Relaxed structures: PtSSe on ZrSSe

In the stack, the two sheets are strained by up to about 3% to share a cell.

The stack (Pt13S25Se25Zr12), relaxed in r2SCAN+rVV10:
75
Lattice="12.9717 0 0 -6.4858 11.2338 0 0 0 23.0223" pbc="T T F"
S 2.162 0.002 7.003
S 8.644 0 7.004
S 5.406 1.874 7.004
S 11.889 1.872 7.003
S 2.163 3.748 7.004
S 8.649 3.744 7.004
S -1.081 5.616 7.004
S 5.405 5.616 7.004
S -4.321 7.486 7.003
S 2.162 7.488 7.004
S -1.079 9.362 7.004
S 5.403 9.361 7.003
Zr 0 0 8.385
Zr 6.487 0.001 8.385
Zr 3.243 1.872 8.386
Zr 9.729 1.873 8.386
Zr -0.001 3.745 8.385
Zr 6.486 3.744 8.387
Zr -3.244 5.618 8.384
Zr 3.243 5.616 8.383
Zr 0 7.489 8.384
Zr 6.486 7.489 8.386
Zr -3.242 9.362 8.386
Zr 3.243 9.361 8.385
Se 4.324 0.006 10
Se 1.076 1.874 9.996
Se 7.566 1.872 10.01
Se 4.324 3.747 10.007
Se 10.807 3.743 10.007
Se 1.08 5.617 10.008
Se 7.572 5.615 10.005
Se -2.158 7.492 10.003
Se 4.326 7.484 10.002
Se -5.402 9.361 9.989
Se 1.081 9.361 10.008
Se 4.32 11.229 9.998
Se 11.289 0.752 13.446
Se 1.813 1.609 13.446
Se 5.302 2.471 13.436
Se 8.79 3.339 13.435
Se -0.687 4.202 13.437
Se 2.807 5.066 13.437
Se 6.292 5.931 13.439
Se -3.187 6.791 13.441
Se 0.309 7.658 13.436
Se 3.8 8.529 13.442
Se -2.184 10.246 13.444
Se 1.308 11.118 13.436
Se 7.292 9.387 13.453
Pt 0.311 0.171 14.804
Pt 3.805 1.033 14.8
Pt 7.295 1.898 14.797
Pt 10.787 2.764 14.799
Pt 1.308 3.628 14.798
Pt 4.8 4.49 14.799
Pt 8.291 5.354 14.798
Pt -1.186 6.218 14.798
Pt 2.305 7.083 14.797
Pt 5.795 7.947 14.801
Pt -3.681 8.81 14.801
Pt -0.187 9.675 14.798
Pt 3.303 10.541 14.799
S 5.8 0.457 16.028
S 9.29 1.324 16.029
S -0.19 2.186 16.028
S 3.305 3.049 16.028
S 6.794 3.913 16.027
S -2.685 4.78 16.027
S 0.809 5.643 16.026
S 4.298 6.506 16.027
S 7.792 7.37 16.028
S -1.683 8.235 16.026
S 1.81 9.1 16.026
S 5.297 9.966 16.028
S -4.179 10.829 16.028
